Relaxed structures: Pm-3m TiRu(111) on P63/mmc Ti(0001)

4 cells of TiRu(111) on 9 of Ti(0001), with [1-10] along [11-20]; the film is strained by +1.4% and +1.4% in the plane and −1.1% along its normal. The learned potential PET-MAD placed the film on the substrate, for up to three pairs of terminations. DFT then relaxed up to 6 Å on each side of the interface, with the rest of the substrate held and the rest of the film rigid, and the same atoms of each slab alone.

The interface (28 Ru and 73 Ti atoms), relaxed in r2SCAN+rVV10:
101
Lattice="8.79 0 0 -4.395 7.6124 0 0 0 35.84" pbc="T T F"
Ti 1.456 0.847 6.923
Ti 4.386 0.847 6.923
Ti 7.316 0.847 6.923
Ti -0.009 3.385 6.923
Ti 2.921 3.385 6.923
Ti 5.851 3.385 6.923
Ti -1.474 5.922 6.923
Ti 1.456 5.922 6.923
Ti 4.386 5.922 6.923
Ti 0 1.69 9.094
Ti 2.93 1.69 9.094
Ti 5.86 1.69 9.094
Ti -1.465 4.228 9.094
Ti 1.465 4.228 9.094
Ti 4.395 4.228 9.094
Ti -2.93 6.765 9.094
Ti 0 6.765 9.094
Ti 2.93 6.765 9.094
Ti 1.465 0.846 11.453
Ti 4.395 0.846 11.453
Ti 7.325 0.846 11.453
Ti 0 3.383 11.453
Ti 2.93 3.383 11.453
Ti 5.86 3.383 11.453
Ti -1.465 5.921 11.453
Ti 1.465 5.921 11.453
Ti 4.395 5.921 11.453
Ti 4.407 4.227 13.585
Ti 2.934 1.559 13.687
Ti 5.845 1.564 13.694
Ti -1.356 4.308 13.692
Ti 1.372 4.307 13.701
Ti -2.811 6.834 13.688
Ti 2.817 6.808 13.704
Ti 0.002 1.694 13.873
Ti 0.007 6.768 14.614
Ti 2.87 3.32 15.665
Ti 5.975 3.327 15.674
Ti 4.429 6.016 15.669
Ti 1.562 0.799 16.044
Ti 7.237 0.78 16.028
Ti 0.02 3.501 16.034
Ti 4.415 1.388 16.784
Ti 1.969 5.641 16.765
Ti -1.913 5.65 16.789
Ru 0.038 6.761 17.816
Ru 2.25 2.977 17.858
Ru 6.605 2.972 17.86
Ru 4.424 6.735 17.858
Ti 4.427 4.225 18.446
Ti 2.24 0.416 18.732
Ti 6.62 0.413 18.72
Ti 0.037 4.238 18.723
Ru 0.04 1.686 19.471
Ru 4.428 1.676 19.514
Ru -2.152 5.503 19.515
Ru 2.224 5.5 19.521
Ti 2.261 2.972 20.389
Ti 6.608 2.969 20.388
Ti 4.432 6.732 20.388
Ti 0.043 6.76 20.446
Ru 4.438 4.222 21.232
Ru 2.236 0.419 21.27
Ru 6.636 0.421 21.263
Ru 0.039 4.219 21.264
Ti 0.04 1.686 22.103
Ti 4.438 1.699 22.137
Ti -2.167 5.484 22.137
Ti 2.253 5.484 22.14
Ru 2.24 2.954 22.99
Ru 6.635 2.954 22.99
Ru 0.043 6.76 22.99
Ru 4.438 6.76 22.99
Ti 2.24 0.416 23.864
Ti 6.635 0.416 23.864
Ti 0.043 4.222 23.864
Ti 4.438 4.222 23.864
Ru 0.043 1.685 24.741
Ru 4.438 1.685 24.741
Ru -2.155 5.491 24.741
Ru 2.24 5.491 24.741
Ti 2.24 2.954 25.637
Ti 6.635 2.954 25.637
Ti 0.042 6.76 25.637
Ti 4.437 6.76 25.637
Ru 2.239 0.416 26.488
Ru 6.634 0.416 26.488
Ru 0.041 4.222 26.488
Ru 4.436 4.222 26.488
Ti 0.043 1.687 27.424
Ti 4.438 1.687 27.424
Ti -2.155 5.493 27.424
Ti 2.24 5.493 27.424
Ru 2.239 2.952 28.099
Ru 6.634 2.952 28.099
Ru 0.042 6.758 28.099
Ru 4.437 6.758 28.099
Ti 2.24 0.416 28.935
Ti 6.635 0.416 28.935
Ti 0.042 4.222 28.935
Ti 4.437 4.222 28.935

The strained slab of Pm-3m TiRu(111) alone (28 Ru and 28 Ti atoms), relaxed in r2SCAN+rVV10:
56
Lattice="8.79 0 0 -4.395 7.6124 0 0 0 24" pbc="T T F"
Ru 2.216 2.97 6.574
Ru 6.616 2.977 6.574
Ru 0.021 6.782 6.574
Ru 4.418 6.781 6.573
Ti 2.232 0.434 7.238
Ti 6.628 0.432 7.239
Ti 0.038 4.235 7.238
Ti 4.424 4.235 7.238
Ru 0.027 1.705 8.091
Ru 4.42 1.706 8.09
Ru -2.171 5.511 8.094
Ru 2.224 5.509 8.091
Ti 2.228 2.97 8.902
Ti 6.623 2.972 8.899
Ti 0.03 6.776 8.899
Ti 4.427 6.776 8.899
Ru 2.232 0.431 9.815
Ru 6.627 0.431 9.813
Ru 0.035 4.237 9.814
Ru 4.429 4.236 9.814
Ti 0.034 1.699 10.668
Ti 4.431 1.699 10.668
Ti -2.163 5.505 10.667
Ti 2.232 5.506 10.668
Ru 2.236 2.966 11.554
Ru 6.631 2.966 11.554
Ru 0.039 6.772 11.554
Ru 4.434 6.772 11.554
Ti 2.236 0.428 12.429
Ti 6.631 0.428 12.429
Ti 0.039 4.234 12.429
Ti 4.434 4.234 12.429
Ru 0.039 1.696 13.305
Ru 4.434 1.696 13.305
Ru -2.159 5.503 13.305
Ru 2.236 5.503 13.305
Ti 2.236 2.966 14.201
Ti 6.631 2.966 14.201
Ti 0.038 6.772 14.201
Ti 4.433 6.772 14.201
Ru 2.235 0.427 15.052
Ru 6.63 0.427 15.052
Ru 0.037 4.234 15.052
Ru 4.432 4.234 15.052
Ti 0.039 1.698 15.988
Ti 4.434 1.698 15.988
Ti -2.159 5.505 15.988
Ti 2.236 5.505 15.988
Ru 2.235 2.964 16.663
Ru 6.63 2.964 16.663
Ru 0.038 6.77 16.663
Ru 4.433 6.77 16.663
Ti 2.236 0.428 17.499
Ti 6.631 0.428 17.499
Ti 0.038 4.234 17.499
Ti 4.434 4.234 17.499

The interface (28 Ru and 73 Ti atoms), relaxed in r2SCAN+rVV10:
101
Lattice="8.79 0 0 -4.395 7.6124 0 0 0 35.84" pbc="T T F"
Ti 1.456 0.847 6.95
Ti 4.386 0.847 6.95
Ti 7.316 0.847 6.95
Ti -0.009 3.385 6.95
Ti 2.921 3.385 6.95
Ti 5.851 3.385 6.95
Ti -1.474 5.922 6.95
Ti 1.456 5.922 6.95
Ti 4.386 5.922 6.95
Ti 0 1.69 9.121
Ti 2.93 1.69 9.121
Ti 5.86 1.69 9.121
Ti -1.465 4.228 9.121
Ti 1.465 4.228 9.121
Ti 4.395 4.228 9.121
Ti -2.93 6.765 9.121
Ti 0 6.765 9.121
Ti 2.93 6.765 9.121
Ti 1.465 0.846 11.481
Ti 4.395 0.846 11.481
Ti 7.325 0.846 11.481
Ti 0 3.383 11.481
Ti 2.93 3.383 11.481
Ti 5.86 3.383 11.481
Ti -1.465 5.921 11.481
Ti 1.465 5.921 11.481
Ti 4.395 5.921 11.481
Ti 0.057 1.657 13.607
Ti 1.686 4.279 13.63
Ti 2.997 6.548 13.629
Ti 5.724 1.737 13.686
Ti -1.575 4.324 13.685
Ti 2.872 1.668 13.883
Ti 0.114 6.7 13.931
Ti -2.94 6.827 13.883
Ti 4.498 4.166 14.398
Ti 7.183 0.593 15.444
Ti 0.145 3.628 15.443
Ti 4.576 0.973 16.176
Ti 0.911 1.162 16.154
Ti -1.487 5.696 16.176
Ti 1.705 5.779 16.209
Ti 6.577 2.966 16.519
Ti 2.701 3.127 16.492
Ti 4.499 6.241 16.492
Ti 2.519 0.233 17.922
Ti 6.915 0.33 17.917
Ti 0.238 3.989 17.916
Ti 4.655 4.074 18.052
Ru 0.308 1.509 18.732
Ru 4.673 1.562 18.733
Ru -1.95 5.314 18.733
Ru 2.48 5.33 18.74
Ti 0.298 6.59 19.442
Ti 2.469 2.782 19.592
Ti 6.863 2.8 19.618
Ti 4.681 6.614 19.592
Ru 2.497 0.245 20.467
Ru 6.874 0.26 20.472
Ru 0.278 4.06 20.472
Ru 4.679 4.06 20.514
Ti 0.287 1.521 21.34
Ti 4.68 1.497 21.34
Ti -1.89 5.341 21.34
Ti 2.471 5.335 21.33
Ru 2.486 2.787 22.199
Ru 6.881 2.789 22.211
Ru 0.294 6.592 22.183
Ru 4.685 6.596 22.199
Ti 2.492 0.248 23.065
Ti 6.887 0.248 23.065
Ti 0.295 4.054 23.065
Ti 4.69 4.054 23.065
Ru 0.295 1.517 23.94
Ru 4.69 1.517 23.94
Ru -1.903 5.323 23.94
Ru 2.492 5.323 23.94
Ti 2.492 2.785 24.841
Ti 6.887 2.785 24.841
Ti 0.295 6.591 24.841
Ti 4.689 6.591 24.841
Ru 2.492 0.247 25.684
Ru 6.887 0.247 25.684
Ru 0.295 4.053 25.684
Ru 4.689 4.053 25.684
Ti 0.294 1.515 26.614
Ti 4.689 1.515 26.614
Ti -1.904 5.322 26.614
Ti 2.491 5.322 26.614
Ru 2.491 2.786 27.383
Ru 6.886 2.786 27.383
Ru 0.294 6.592 27.383
Ru 4.689 6.592 27.383
Ti 2.491 0.244 28.294
Ti 6.886 0.244 28.294
Ti 0.294 4.05 28.294
Ti 4.689 4.05 28.294
Ru 0.297 1.516 28.914
Ru 4.692 1.516 28.914
Ru -1.901 5.323 28.914
Ru 2.494 5.323 28.914

The strained slab of Pm-3m TiRu(111) alone (28 Ru and 28 Ti atoms), relaxed in r2SCAN+rVV10:
56
Lattice="8.79 0 0 -4.395 7.6124 0 0 0 24" pbc="T T F"
Ti 2.475 0.257 6.543
Ti 6.87 0.257 6.543
Ti 0.277 4.063 6.543
Ti 4.672 4.063 6.543
Ru 0.286 1.52 7.362
Ru 4.68 1.52 7.362
Ru -1.912 5.326 7.362
Ru 2.483 5.326 7.362
Ti 2.482 2.79 8.065
Ti 6.877 2.79 8.065
Ti 0.285 6.596 8.065
Ti 4.68 6.596 8.065
Ru 2.48 0.253 8.99
Ru 6.875 0.253 8.99
Ru 0.283 4.059 8.99
Ru 4.678 4.059 8.99
Ti 0.285 1.52 9.871
Ti 4.68 1.52 9.871
Ti -1.912 5.326 9.871
Ti 2.483 5.326 9.871
Ru 2.48 2.79 10.745
Ru 6.875 2.79 10.745
Ru 0.282 6.596 10.745
Ru 4.677 6.596 10.745
Ti 2.484 0.25 11.606
Ti 6.879 0.25 11.606
Ti 0.287 4.056 11.606
Ti 4.682 4.056 11.606
Ru 0.287 1.518 12.481
Ru 4.682 1.518 12.481
Ru -1.911 5.325 12.481
Ru 2.484 5.325 12.481
Ti 2.484 2.787 13.382
Ti 6.879 2.787 13.382
Ti 0.286 6.593 13.382
Ti 4.681 6.593 13.382
Ru 2.484 0.249 14.225
Ru 6.879 0.249 14.225
Ru 0.286 4.055 14.225
Ru 4.681 4.055 14.225
Ti 0.286 1.517 15.156
Ti 4.681 1.517 15.156
Ti -1.912 5.323 15.156
Ti 2.483 5.323 15.156
Ru 2.483 2.788 15.924
Ru 6.878 2.788 15.924
Ru 0.286 6.594 15.924
Ru 4.681 6.594 15.924
Ti 2.483 0.246 16.835
Ti 6.878 0.246 16.835
Ti 0.285 4.052 16.835
Ti 4.68 4.052 16.835
Ru 0.289 1.518 17.455
Ru 4.684 1.518 17.455
Ru -1.909 5.324 17.455
Ru 2.486 5.324 17.455
